Relaxed structures from a DFT study of an O vacancy near the interface of amorphous Al2O3 on amorphous InGa3Zn2O8

They can include metastable forms and reference structures, such as a clean host or a free molecule. Learned potentials proposed many of the starting structures, and made any amorphous part.

A reaction's end (Al52Ga30H2In10O157Zn20, charge +2), relaxed in r2SCAN:
271
Lattice="11 0 0 0 11 0 0 0 25.3497" pbc="T T T"
Ga 8.483 4.097 0.193
O 7.9 9.376 0.214
O 0.241 9.86 0.325
In 2.555 3.916 0.428
Zn 7.482 0.307 0.716
Zn 3.612 0.658 0.662
O 5.705 7.172 0.753
Ga 3.512 7.37 0.933
O 1.552 7.665 0.922
Ga 5.569 5.213 0.959
Ga 9.561 9.173 1.033
O 3.713 5.498 1.088
O 9.098 5.637 1.083
O 5.752 3.181 1.187
In 0.159 6.195 1.393
O 9.037 2.962 1.529
O 2.936 2.242 1.638
O 3.23 10.045 1.643
Zn 10.964 2.836 1.674
O 0.272 0.932 1.774
Zn 1.393 10.237 2.034
O 6.2 0.335 2.18
O 8.913 10.611 2.158
O 0.926 4.382 2.28
O 9.923 7.847 2.312
Ga 6.019 2.095 2.605
O 3.954 7.814 2.723
O 6.021 5.485 2.791
Zn 8.372 6.45 2.759
O 7.285 8.02 3.114
Ga 10.152 0.396 3.296
Zn 8.723 3.671 3.273
Ga 5.653 7.269 3.295
Ga 2.835 2.014 3.448
Ga 3.824 9.787 3.372
In 7.235 10.039 3.514
O 0.943 6.685 3.664
O 0.319 9.895 3.659
O 4.638 2.524 3.859
O 7.303 2.451 3.864
Zn 4.801 4.574 3.927
O 2.771 0.285 3.966
Ga 10.757 8.095 3.961
Ga 1.311 4.755 4.065
Zn 2.8 7.107 4.249
O 9.978 1.987 4.265
O 8.719 5.259 4.276
O 5.364 9.758 4.367
O 1.782 2.923 4.598
O 3.108 5.214 4.635
O 8.726 10.753 4.872
O 2.913 8.883 4.975
O 5.134 7.207 5.114
Ga 8.267 1.581 5.214
Zn 1.626 10.359 5.166
Ga 5.433 2.432 5.587
O 5.893 4.231 5.619
O 10.078 8.013 5.627
O 0.528 4.729 5.784
Zn 10.643 2.975 5.926
Ga 4.58 8.837 5.944
O 6.61 1.1 6.03
In 7.792 5.017 6.196
Zn 4.789 5.872 6.401
O 8.7 2.893 6.505
In 2.414 3.862 6.567
Zn 10.758 6.34 6.625
O 4 2.416 6.742
In 9.159 9.609 6.682
O 0.571 10.307 6.711
O 4.505 10.444 6.95
O 7.115 9.185 7.149
Ga 6.283 10.803 7.373
O 0.915 2.493 7.453
O 9.202 5.712 7.468
O 1.362 7.061 7.457
O 6.317 6.014 7.614
O 3.641 5.095 7.73
O 4.226 8.046 7.748
Zn 1.463 0.618 7.806
Ga 0.869 8.745 7.794
O 8.882 0.284 8.055
Ga 4.428 1.929 8.462
In 8.033 2.235 8.503
O 10.118 8.855 8.463
Ga 3.851 9.792 8.647
O 6.123 1.19 8.652
Zn 2.911 6.715 8.707
In 6.202 7.83 8.74
O 3.139 0.737 8.892
Ga 5.458 4.842 8.941
O 2.037 9.518 8.932
O 7.129 4.022 9.099
Ga 0.368 2.766 9.253
Zn 8.778 5.158 9.257
O 9.641 3.237 9.528
O 5.518 9.736 9.544
O 0.271 0.885 9.703
O 4.507 3.308 9.659
O 1.646 3.979 9.794
Ga 9.603 10.944 9.768
O 4.865 6.321 9.934
O 7.796 7.295 9.948
Ga 9.511 7.92 9.923
O 10.109 6.25 10.332
Zn 1.935 0.065 10.395
O 8.206 1.008 10.538
Zn 6.294 0.251 10.551
O 2.175 6.953 10.624
Ga 3.095 3.363 10.829
O 9.802 9.492 10.976
In 0.794 5.44 11.149
O 3.04 9.829 11.33
O 2.454 1.78 11.533
In 9.131 2.594 11.658
Zn 7.834 6.312 11.733
Ga 4.424 6.392 11.742
O 0.002 3.537 11.947
Ga 2.227 8.325 11.904
O 5.327 1.043 12.039
O 3.532 4.697 12.037
O 8.235 4.474 12.151
O 6.075 6.918 12.387
Zn 3.697 0.182 12.552
O 10.3 1.114 12.831
Ga 1.086 1.582 12.819
Ga 9.86 9.113 12.829
O 8.506 7.847 12.94
O 3.501 7.481 12.988
O 0.648 8.346 12.978
O 0.64 5.653 13.262
Ga 6.183 1.883 13.397
O 1.975 0.088 13.504
Ga 6.742 8.248 13.523
O 8.031 2.13 13.618
O 5.99 3.694 13.663
Al 0.054 4.068 13.659
Al 7.832 4.096 13.835
Zn 4.112 4.163 13.767
O 6.567 10.042 13.766
O 1.283 2.881 14.083
Al 0.73 7.067 14.252
O 9.723 10.04 14.411
Ga 9.456 0.964 14.587
O 9.566 4.048 14.597
O 7.517 5.604 14.8
Al 3.759 7.505 14.828
O 4.225 5.711 15.03
O 5.521 1.37 15.104
O 5.8 7.614 15.088
O 3.385 9.315 15.082
Al 2.018 10.484 15.139
O 2.104 6.793 15.267
O 10.359 7.291 15.297
Al 6.492 10.855 15.3
O 3.303 3.44 15.507
Al 5.899 5.785 15.629
Al 8.812 6.492 15.716
O 8.088 0.381 15.902
O 10.566 1.917 15.916
Al 1.466 2.521 15.852
Al 2.568 5.135 15.888
Al 9.975 9.001 15.897
O 2.31 0.965 16.041
O 0.693 9.662 16.041
O 8.307 8.218 16.081
Al 4.816 2.707 16.16
O 0.86 4.291 16.169
Al 9.906 3.609 16.406
O 5.867 4.121 16.491
O 5.776 9.818 16.514
Al 6.629 8.218 16.711
Al 4.103 9.383 16.719
O 8.189 2.892 16.935
O 9.078 5.214 16.946
O 4.108 7.667 16.99
O 6.753 6.367 17.186
Al 7.407 4.431 17.358
Al 8.065 1.235 17.46
O 2.701 5.324 17.631
O 2.945 10.199 17.649
O 4.375 1.944 17.652
O 1.617 2.533 17.818
Al 1.187 9.619 17.774
Al 2.748 1.026 17.912
Al 2.958 6.996 18.138
O 10.283 9.113 18.151
O 6.627 0.643 18.317
O 10.378 3.487 18.289
Al 1.264 4.348 18.251
O 1.484 7.954 18.252
O 6.943 8.545 18.439
O 9.441 0.829 18.5
O 0.972 0.204 18.603
Al 0.008 1.816 18.562
O 0.228 5.726 18.75
Al 7.352 6.853 18.913
Al 9.554 5.069 19.04
Al 10.846 7.458 19.003
O 7.637 4.742 19.102
O 9.087 6.875 19.136
Al 5.208 1.56 19.187
Al 6.468 10.077 19.309
Al 9.544 10.257 19.347
O 4.831 9.348 19.627
O 3.472 0.941 19.676
O 3.591 6.805 19.755
O 2.016 4.229 20.04
O 6.06 2.885 20.133
O 6.073 6.42 20.068
O 8.029 10.066 20.211
O 0.553 1.901 20.284
Al 1.086 0.155 20.471
Al 6.238 4.682 20.493
O 5.768 0.432 20.602
Al 5.003 7.813 20.579
O 2.205 9.748 20.626
O 0.283 7.53 20.74
Al 3.895 10.471 20.664
Al 3.074 5.475 20.766
O 10.528 10.335 20.78
O 9.793 4.845 20.878
Al 1.471 3.021 21.216
O 4.486 4.587 21.384
Al 6.619 1.757 21.463
Al 0.24 5.827 21.525
Al 1.861 8.152 21.549
O 6.329 8.495 21.642
O 1.973 6.258 21.896
O 3.718 8.202 21.861
Al 7.664 9.528 21.851
O 8.333 2.221 21.961
O 7.264 4.812 22.031
Al 8.836 3.957 22.079
O 1.095 0.41 22.283
O 2.802 2.408 22.282
O 0.602 4.01 22.373
O 4.016 10.896 22.503
Al 10.736 10.186 22.57
Al 4.237 3.379 22.66
O 9.184 9.095 22.696
O 7.166 0.058 22.808
O 5.728 2.431 22.847
Al 2.575 0.777 23.055
O 10.453 6.383 23.119
O 0.94 8.865 23.134
Al 6.688 5.741 23.432
Al 4.463 7.958 23.399
Al 8.469 1.21 23.463
O 5.13 6.383 23.477
Al 5.473 10.801 23.535
Al 9.347 7.654 23.658
O 9.352 3.905 23.844
H 0.123 6.172 23.82
O 10.016 0.43 23.875
Al 0.127 3.855 24.022
O 7.731 7.076 24.006
O 5.612 9.152 24.126
O 4.134 3.492 24.42
O 3.225 8.238 24.629
O 2.106 0.334 24.697
O 7.591 1.853 24.846
Al 5.796 2.584 24.77
O 6.768 4.588 24.845
Al 1.534 8.782 24.825
O 5.166 0.86 24.904
O 0.574 2.506 25.038
O 0.9 5.116 24.979
H 10.014 7.884 25.131
Al 6.722 8.166 25.078
Al 0.38 0.705 25.194

A reaction's end (Al52Ga30H2In10O157Zn20, charge +2), relaxed in r2SCAN:
271
Lattice="11 0 0 0 11 0 0 0 25.3497" pbc="T T T"
Ga 8.549 4.232 0.184
O 7.907 9.383 0.258
O 0.056 9.795 0.281
In 2.622 3.932 0.435
Zn 7.393 0.301 0.724
Zn 3.53 0.637 0.695
O 5.695 7.237 0.732
Ga 3.596 7.45 0.896
Ga 5.58 5.262 0.964
O 9.176 5.806 1.003
O 1.589 7.862 0.952
O 3.724 5.561 1.093
O 5.715 3.217 1.19
Ga 9.47 9.303 1.195
In 0.3 6.227 1.429
O 9.114 3.096 1.499
O 2.908 2.241 1.646
Zn 0.045 2.838 1.579
O 0.257 0.916 1.711
O 3.176 10.078 1.71
Zn 1.319 9.743 1.948
O 6.142 0.345 2.211
O 8.861 10.727 2.238
O 0.917 4.379 2.336
O 9.957 7.902 2.309
Ga 6.028 2.127 2.599
O 3.985 7.856 2.718
O 6.056 5.549 2.782
Zn 8.399 6.483 2.752
O 7.321 8.077 3.115
Ga 10.244 0.454 3.257
Zn 8.792 3.679 3.278
Ga 5.681 7.335 3.321
Ga 3.82 9.835 3.413
Ga 2.851 2.019 3.465
O 0.95 6.711 3.636
O 0.338 9.895 3.642
In 7.223 10.099 3.59
O 7.359 2.451 3.815
O 4.654 2.576 3.848
Zn 4.83 4.62 3.911
Ga 10.748 8.098 4.001
O 2.878 0.336 4.101
Ga 1.329 4.744 4.095
Zn 2.827 7.114 4.216
O 10.014 1.999 4.269
O 8.738 5.287 4.259
O 5.366 9.724 4.396
O 1.809 2.924 4.63
O 3.123 5.231 4.619
O 8.738 10.761 4.926
O 2.898 8.879 4.978
O 5.136 7.206 5.124
Ga 8.285 1.589 5.2
Zn 1.636 10.39 5.165
Ga 5.425 2.452 5.581
O 5.917 4.243 5.6
O 10.069 8.003 5.651
O 0.541 4.733 5.803
Zn 10.656 2.971 5.949
O 6.598 1.103 5.976
Ga 4.55 8.821 5.968
In 7.806 5.027 6.19
Zn 4.798 5.861 6.403
O 8.705 2.893 6.497
In 2.418 3.849 6.598
Zn 10.769 6.337 6.66
In 9.174 9.627 6.711
O 0.565 10.301 6.699
O 4.02 2.428 6.757
O 4.496 10.439 6.959
O 7.125 9.203 7.163
Ga 6.275 10.814 7.327
O 0.922 2.477 7.466
O 9.212 5.693 7.475
O 1.383 7.059 7.453
O 6.325 6.022 7.614
O 3.65 5.093 7.734
Zn 1.467 0.593 7.825
O 4.223 8.047 7.765
Ga 0.878 8.741 7.785
O 8.925 0.297 8.079
Ga 4.449 1.93 8.474
In 8.048 2.231 8.507
O 10.133 8.829 8.46
O 6.142 1.179 8.628
Zn 2.921 6.709 8.719
In 6.208 7.839 8.745
Ga 3.859 9.8 8.671
O 3.157 0.746 8.906
Ga 5.471 4.845 8.945
O 2.031 9.554 8.907
O 7.137 4.018 9.086
Ga 0.377 2.761 9.267
Zn 8.78 5.154 9.268
O 9.649 3.236 9.532
O 5.514 9.725 9.572
O 0.281 0.889 9.728
O 4.525 3.31 9.667
O 1.655 3.979 9.792
Ga 9.611 10.957 9.801
O 4.867 6.321 9.935
O 7.804 7.293 9.945
Ga 9.52 7.918 9.929
O 10.11 6.244 10.341
Zn 1.948 0.073 10.406
Zn 6.306 0.238 10.549
O 8.204 1.013 10.549
O 2.159 6.958 10.612
Ga 3.103 3.361 10.828
O 9.807 9.49 10.981
In 0.798 5.435 11.156
O 3.049 9.816 11.312
O 2.464 1.778 11.531
In 9.139 2.596 11.665
Zn 7.846 6.312 11.733
Ga 4.437 6.386 11.747
Ga 2.226 8.32 11.9
O 5.331 1.034 12.03
O 0.008 3.538 11.954
O 3.533 4.698 12.032
O 8.229 4.469 12.138
O 6.086 6.913 12.384
Zn 3.71 0.162 12.547
O 10.301 1.092 12.814
Ga 1.086 1.563 12.805
Ga 9.867 9.11 12.839
O 8.512 7.844 12.939
O 3.506 7.479 12.978
O 0.651 8.341 12.978
O 0.655 5.649 13.267
Ga 6.188 1.872 13.389
O 1.979 0.066 13.484
Ga 6.748 8.244 13.521
O 8.035 2.122 13.611
O 5.991 3.684 13.646
Al 0.078 4.062 13.677
Zn 4.113 4.145 13.758
Al 7.831 4.09 13.823
O 6.564 10.037 13.758
O 1.3 2.856 14.061
Al 0.732 7.066 14.257
O 9.728 10.03 14.424
Ga 9.457 0.949 14.578
O 9.565 4.043 14.579
O 7.515 5.6 14.784
Al 3.762 7.5 14.82
O 4.221 5.703 15.011
O 5.519 1.36 15.095
O 5.792 7.608 15.077
O 3.395 9.311 15.072
Al 2.024 10.474 15.123
O 2.109 6.797 15.267
O 10.36 7.285 15.302
Al 6.489 10.845 15.295
O 3.307 3.429 15.491
Al 5.894 5.776 15.611
Al 8.81 6.486 15.703
Al 1.478 2.511 15.831
O 8.082 0.373 15.892
O 10.568 1.905 15.888
Al 2.565 5.127 15.868
Al 9.977 8.992 15.924
O 2.319 0.954 16.025
O 0.709 9.646 16.027
O 0.865 4.282 16.104
O 8.299 8.207 16.069
Al 4.814 2.696 16.151
Al 9.903 3.595 16.379
O 5.862 4.113 16.467
O 5.778 9.809 16.513
Al 6.623 8.202 16.701
Al 4.104 9.374 16.713
O 8.181 2.887 16.915
O 9.067 5.202 16.93
O 4.105 7.659 16.985
O 6.739 6.357 17.169
Al 7.394 4.423 17.339
Al 8.056 1.233 17.444
O 4.376 1.946 17.65
O 2.702 5.308 17.611
O 2.953 10.198 17.645
O 1.623 2.527 17.793
Al 1.198 9.614 17.758
Al 2.754 1.024 17.9
Al 2.951 6.979 18.126
O 10.264 9.101 18.1
O 10.389 3.47 18.228
Al 1.272 4.335 18.246
O 6.616 0.65 18.302
O 1.487 7.957 18.257
O 6.933 8.526 18.43
O 9.435 0.82 18.476
Al 0.006 1.806 18.536
O 0.965 0.194 18.582
O 0.228 5.725 18.663
Al 7.348 6.827 18.901
Al 9.564 5.044 18.982
Al 10.84 7.437 18.98
O 7.611 4.752 19.078
O 9.084 6.855 19.123
Al 5.204 1.568 19.193
Al 6.45 10.077 19.264
Al 9.525 10.243 19.312
O 4.821 9.349 19.61
O 3.468 0.941 19.669
O 3.591 6.781 19.741
O 2.014 4.21 20.033
O 6.055 2.891 20.14
O 6.081 6.431 20.085
O 8.003 10.068 20.176
O 0.554 1.891 20.258
Al 1.062 0.147 20.453
Al 6.253 4.685 20.499
O 5.767 0.437 20.599
Al 4.984 7.81 20.557
O 2.184 9.749 20.617
Al 3.876 10.465 20.65
O 9.855 4.699 20.737
O 0.251 7.518 20.719
O 10.504 10.326 20.749
Al 3.054 5.468 20.771
Al 1.448 3.009 21.217
O 4.475 4.584 21.395
Al 6.641 1.769 21.466
Al 0.186 5.791 21.542
Al 1.822 8.133 21.527
O 6.282 8.525 21.667
O 3.691 8.203 21.828
Al 7.59 9.616 21.824
O 1.932 6.254 21.878
O 8.328 2.301 21.973
O 7.288 4.852 22.041
Al 8.921 4.064 22.104
O 1.049 0.409 22.271
O 2.776 2.38 22.315
O 0.599 3.996 22.38
Al 10.68 10.197 22.546
O 3.984 10.886 22.496
Al 4.222 3.358 22.649
O 9.117 9.121 22.643
O 7.152 0.133 22.788
O 5.706 2.405 22.853
O 10.039 6.1 22.858
Al 2.527 0.73 23.056
O 0.874 8.851 23.095
Al 9.193 7.494 23.198
Al 4.497 8.018 23.345
Al 6.652 5.753 23.431
Al 8.474 1.328 23.482
O 5.109 6.422 23.476
Al 5.451 10.879 23.518
O 9.974 0.444 23.859
O 9.379 3.756 23.902
Al 0.168 3.898 24.044
O 7.68 7.124 23.974
O 5.626 9.228 24.12
O 4.163 3.54 24.407
O 3.249 8.279 24.586
O 2.016 0.034 24.669
Al 1.609 8.986 24.727
Al 5.765 2.587 24.787
O 5.049 0.891 24.905
O 7.514 1.823 24.878
O 6.804 4.658 24.879
H 10.159 7.729 24.868
O 0.676 2.446 24.956
O 0.965 5.067 25.088
Al 6.723 8.216 25.053
Al 0.313 0.665 25.194
H 9.684 7.18 25.157

A reaction's end (Al52Ga30H2In10O157Zn20, charge +2), relaxed in r2SCAN:
271
Lattice="11 0 0 0 11 0 0 0 25.3497" pbc="T T T"
Ga 8.428 4.095 0.181
O 7.743 9.369 0.21
In 2.512 3.806 0.449
O 0.093 9.947 0.351
O 5.568 7.035 0.576
Zn 7.318 0.301 0.679
Zn 3.582 0.63 0.671
Ga 5.521 5.135 0.981
Ga 3.42 7.198 0.98
Ga 9.391 9.152 1.041
O 9.131 5.632 1.052
O 5.753 3.147 1.173
O 3.667 5.332 1.248
O 1.595 7.668 1.281
In 0.142 6.241 1.5
O 8.89 2.995 1.568
O 0.202 1.071 1.662
O 2.976 2.204 1.682
Zn 10.807 2.936 1.743
O 3.277 10.036 1.659
Zn 1.451 9.531 1.805
O 6.147 0.323 2.221
O 8.877 10.607 2.151
O 0.904 4.403 2.275
O 9.859 7.864 2.33
Ga 5.981 2.085 2.621
Zn 8.325 6.438 2.734
O 3.976 7.758 2.723
O 6.046 5.488 2.786
O 7.23 8.028 2.974
Ga 10.259 0.39 3.13
Zn 8.579 3.72 3.297
Ga 5.642 7.266 3.368
Ga 3.839 9.815 3.384
Ga 2.829 1.981 3.473
O 0.377 9.862 3.528
In 7.231 10.028 3.522
O 0.835 6.658 3.767
O 7.266 2.426 3.893
O 4.624 2.564 3.867
Zn 4.762 4.598 3.9
Ga 10.699 8.127 3.986
O 2.889 0.299 4.094
Ga 1.289 4.739 4.085
O 9.991 1.89 4.227
Zn 2.73 7.107 4.184
O 8.691 5.297 4.284
O 5.375 9.686 4.381
O 1.755 2.909 4.593
O 3.08 5.227 4.634
O 8.674 10.686 4.911
O 2.901 8.85 4.957
Zn 1.605 10.344 5.099
Ga 8.293 1.525 5.186
O 5.18 7.188 5.171
Ga 5.457 2.453 5.573
O 5.897 4.256 5.602
O 10.037 8.017 5.647
O 0.509 4.685 5.807
Zn 10.672 2.895 5.878
O 6.612 1.107 6.035
Ga 4.541 8.805 5.958
In 7.785 5.014 6.218
Zn 4.776 5.839 6.417
O 8.722 2.865 6.466
In 2.405 3.842 6.578
Zn 10.748 6.321 6.599
O 4.027 2.434 6.744
In 9.131 9.607 6.709
O 0.563 10.291 6.66
O 4.481 10.423 6.952
O 7.098 9.187 7.201
Ga 6.255 10.803 7.338
O 0.929 2.446 7.444
O 1.34 7.054 7.444
O 9.192 5.725 7.476
O 6.304 6.009 7.64
O 3.616 5.086 7.742
Zn 1.492 0.57 7.779
O 4.196 8.037 7.771
Ga 0.854 8.742 7.758
O 8.913 0.288 8.068
Ga 4.442 1.932 8.462
In 8.044 2.215 8.472
O 10.12 8.858 8.472
O 6.128 1.167 8.65
Zn 2.883 6.707 8.692
Ga 3.84 9.791 8.663
In 6.184 7.834 8.757
O 3.149 0.749 8.903
O 2.008 9.561 8.884
Ga 5.471 4.837 8.957
O 7.141 3.999 9.075
Ga 0.373 2.745 9.23
Zn 8.79 5.132 9.255
O 9.647 3.225 9.516
O 5.479 9.714 9.592
O 0.265 0.889 9.729
O 4.521 3.308 9.667
O 1.638 3.971 9.788
Ga 9.61 10.939 9.783
Ga 9.506 7.919 9.921
O 4.87 6.312 9.95
O 7.783 7.323 9.969
Zn 1.921 0.081 10.387
O 10.078 6.241 10.353
Zn 6.3 0.236 10.538
O 8.209 0.999 10.549
O 2.126 6.964 10.594
Ga 3.095 3.372 10.819
O 9.81 9.486 10.988
In 0.78 5.435 11.141
O 3.01 9.833 11.312
O 2.463 1.794 11.542
In 9.133 2.59 11.647
Zn 7.856 6.317 11.73
Ga 4.455 6.386 11.75
O 10.996 3.545 11.95
Ga 2.208 8.32 11.878
O 5.338 1.039 12.029
O 3.529 4.707 12.034
O 8.234 4.47 12.149
O 6.094 6.907 12.415
Zn 3.7 0.19 12.517
O 10.314 1.123 12.844
Ga 1.099 1.593 12.826
Ga 9.87 9.114 12.838
O 3.505 7.492 12.956
O 8.524 7.839 12.964
O 0.657 8.354 12.991
O 0.639 5.664 13.267
Ga 6.192 1.879 13.385
O 2.004 0.107 13.511
Ga 6.764 8.252 13.532
O 8.038 2.137 13.621
O 5.986 3.69 13.666
Al 0.048 4.079 13.655
Al 7.828 4.1 13.831
Zn 4.109 4.168 13.761
O 6.587 10.046 13.768
O 1.281 2.9 14.089
Al 0.738 7.075 14.263
O 9.728 10.044 14.421
Ga 9.466 0.965 14.588
O 9.566 4.061 14.607
O 7.516 5.616 14.794
Al 3.769 7.519 14.776
O 4.231 5.73 15.021
O 5.534 1.373 15.097
O 5.787 7.635 15.091
O 3.398 9.307 15.1
Al 2.047 10.503 15.142
O 2.125 6.813 15.27
O 10.374 7.3 15.32
Al 6.506 10.86 15.3
O 3.314 3.46 15.509
Al 5.902 5.812 15.624
Al 8.815 6.504 15.704
O 8.1 0.39 15.909
O 10.573 1.934 15.929
Al 1.478 2.547 15.852
Al 2.604 5.163 15.907
Al 9.985 9.013 15.917
O 2.318 0.994 16.047
O 0.711 9.691 16.028
Al 4.835 2.72 16.134
O 8.306 8.225 16.074
O 0.893 4.309 16.192
Al 9.881 3.605 16.409
O 5.865 4.145 16.477
O 5.79 9.832 16.52
Al 6.633 8.232 16.725
Al 4.124 9.376 16.735
O 9.054 5.218 16.942
O 8.173 2.898 16.953
O 4.163 7.681 17.092
O 6.752 6.389 17.184
Al 7.39 4.448 17.349
Al 8.077 1.235 17.468
O 4.41 1.964 17.632
O 2.971 10.232 17.64
O 2.726 5.345 17.666
Al 1.218 9.652 17.75
Al 2.781 1.059 17.903
O 1.639 2.565 17.852
O 10.279 9.117 18.102
Al 1.227 4.389 18.19
Al 2.966 7.02 18.185
O 1.496 7.986 18.211
O 6.649 0.638 18.334
O 10.371 3.488 18.283
O 9.458 0.833 18.507
O 6.976 8.565 18.451
O 0.983 0.225 18.594
Al 0.021 1.829 18.564
O 0.163 5.758 18.562
Al 7.34 6.863 18.923
Al 10.856 7.456 18.928
Al 9.535 5.093 18.996
O 7.615 4.788 19.089
Al 5.243 1.573 19.164
O 9.083 6.902 19.177
Al 6.504 10.079 19.341
Al 9.568 10.25 19.332
O 3.517 0.983 19.658
O 4.87 9.357 19.671
O 3.429 6.901 19.89
O 5.995 6.429 20.029
O 6.088 2.896 20.107
O 1.833 4.399 20.129
O 8.072 10.101 20.236
O 0.549 1.893 20.308
Al 1.104 0.148 20.454
Al 6.216 4.694 20.468
O 2.276 9.784 20.521
O 5.79 0.451 20.621
O 0.471 7.381 20.624
Al 5.04 7.848 20.662
O 10.594 10.229 20.746
Al 3.951 10.536 20.662
O 9.794 4.816 20.829
Al 3.042 5.498 20.849
Al 1.411 3.059 21.234
O 4.432 4.524 21.31
Al 1.962 8.218 21.365
Al 6.616 1.795 21.458
Al 0.218 5.775 21.505
O 6.413 8.498 21.64
O 3.738 8.259 21.908
Al 7.733 9.528 21.871
O 8.332 2.198 21.979
O 7.274 4.787 21.975
Al 8.842 3.938 22.055
O 2.76 2.434 22.243
O 2.013 6.245 22.157
O 1.145 0.294 22.268
O 0.563 4.052 22.395
O 4.015 10.945 22.5
Al 4.215 3.371 22.648
Al 10.828 10.065 22.555
O 9.243 9.066 22.727
O 5.715 2.446 22.835
O 7.175 10.98 22.883
O 0.999 8.653 23.005
Al 2.569 0.817 23.054
O 10.579 6.412 23.116
O 5.169 6.292 23.179
Al 6.718 5.693 23.396
Al 4.354 7.765 23.45
Al 8.481 1.169 23.475
Al 5.443 10.711 23.541
Al 9.369 7.561 23.633
O 9.31 4.04 23.831
Al 1.424 6.941 23.763
O 10.079 0.496 23.86
Al 0.075 4.221 24.04
O 7.72 7.054 23.995
O 5.397 9.05 24.164
O 4.107 3.469 24.41
O 2.996 7.447 24.503
O 2.08 0.667 24.711
Al 5.788 2.561 24.749
O 7.595 1.863 24.828
O 6.728 4.561 24.819
O 5.201 0.805 24.911
O 1.087 5.448 24.893
Al 6.631 8.112 25.045
H 0.448 9.356 25.012
O 0.54 2.845 25.081
H 9.947 7.931 25.146
Al 0.378 0.925 25.197
